Relaxed surfaces of SnNi9 (P4/mmm)

Miller indices refer to the conventional cell with roughly a = 3.6 Å, c = 17.6 Å. A slab's termination, or an adsorbate's site, needn't be the most stable one. Unless it was free, the lattice is the bulk crystal's, which may come from another functional.

A (001) slab (18 Ni and 2 Sn atoms, net moment 8.4 μB), relaxed in PBEsol with the first 8 atoms held:
20
Lattice="3.5722 0 0 0 3.5722 0 0 0 29.9495" pbc="T T F"
Ni 0 0 12.127
Ni 1.786 1.786 12.127
Ni 1.786 0 13.794
Ni 0 1.786 13.794
Ni 0 0 15.442
Ni 1.786 1.786 15.46
Ni 1.786 0 17.114
Ni 0 1.786 17.114
Ni 1.786 0 7.183
Ni 0 1.786 7.183
Ni 0 0 8.777
Ni 1.786 1.786 8.778
Ni 1.786 0 10.458
Ni 0 1.786 10.458
Sn 0 0 19.02
Ni 1.786 1.786 19.01
Ni 1.786 0 20.911
Ni 0 1.786 20.911
Ni 1.786 1.786 22.602
Sn 0 0 22.985
